Relaxed structures: In0.1875Al0.125Ga0.6875As/Al0.0625Ga0.9375As0.9375Sb0.0625 on GaAs(001)

Each layer is strained to the substrate's lattice, and an alloy is one quasirandom cell.

A superlattice of the two layers (Al4As46Ga39In5Sb2), relaxed in r2SCAN:
96
Lattice="7.9917 0 0 0 7.9917 0 0 0 34.557" pbc="T T T"
Ga 3.996 4.001 0.735
In 3.996 7.99 0.742
Ga 0 4.072 0.785
In 0 7.89 0.842
As 1.996 4.019 2.193
As 5.995 4.019 2.193
As 2.026 7.978 2.413
As 5.965 7.978 2.412
Ga 1.978 2.057 3.684
Ga 6.012 2.057 3.684
Ga 2.001 5.939 3.724
Ga 5.989 5.939 3.723
As 0 2.011 5.14
As 3.995 2.108 5.056
As 3.996 5.891 5.104
As 7.99 5.983 5.146
Al 0 0 6.577
In 3.994 0.016 6.585
Ga 0 3.997 6.56
Ga 3.995 3.988 6.576
As 1.994 3.985 7.972
As 5.997 3.992 7.97
As 1.896 0.001 8.109
As 6.091 0.004 8.107
Al 1.981 2.042 9.446
Ga 6.012 2.05 9.448
Ga 1.982 5.937 9.44
Ga 6.009 5.942 9.442
As 3.994 2.091 10.826
As 3.996 5.907 10.829
As 0.003 2.113 10.862
As 0 5.886 10.864
Ga 3.998 3.997 12.346
In 3.998 0.005 12.359
In 7.991 0.007 12.357
Ga 7.99 3.996 12.387
As 2.006 3.994 13.797
As 5.986 3.995 13.799
As 1.996 0.009 13.977
As 5.997 0.009 13.979
Ga 2.002 2.045 15.298
Ga 5.99 2.046 15.299
Ga 1.992 5.953 15.276
Ga 6.001 5.954 15.278
As 0 2.027 16.713
As 3.996 2.026 16.716
As 0.001 5.969 16.705
As 3.996 5.972 16.664
Al 0 0 18.097
Ga 0 3.999 18.147
Ga 3.996 4.027 18.113
Ga 3.996 7.967 18.072
As 2.017 4.019 19.533
As 5.975 4.019 19.533
As 2.013 7.972 19.5
As 5.979 7.972 19.5
Ga 2.091 1.993 20.883
Ga 5.901 1.993 20.883
Ga 2.003 6.002 20.97
Ga 5.989 6.002 20.97
Sb 0 1.997 22.379
As 3.996 1.996 22.386
As 0 5.999 22.392
As 3.996 5.998 22.39
Ga 3.996 4 23.807
Ga 3.996 7.99 23.81
Ga 0 4.082 23.885
Ga 0 7.91 23.886
As 2.015 4.01 25.259
As 5.977 4.01 25.259
As 2.013 7.979 25.253
As 5.979 7.979 25.253
Ga 1.997 1.994 26.658
Ga 5.995 1.994 26.658
Ga 2.01 5.998 26.674
Ga 5.982 5.998 26.674
As 0 1.983 28.08
As 3.996 1.986 28.074
As 0 6.006 28.08
As 3.996 6.005 28.072
Ga 3.996 4.009 29.447
Ga 0 3.994 29.472
Al 0 7.99 29.523
Ga 3.996 7.976 29.499
As 2.015 4.007 30.86
As 5.977 4.007 30.86
As 2.015 7.97 30.931
As 5.977 7.97 30.931
Ga 2.088 2.025 32.269
Ga 5.904 2.025 32.269
Ga 2.005 5.953 32.347
Ga 5.987 5.953 32.347
Sb 0 2.054 33.765
As 3.996 2.088 33.763
As 0 5.907 33.753
As 3.996 5.902 33.765
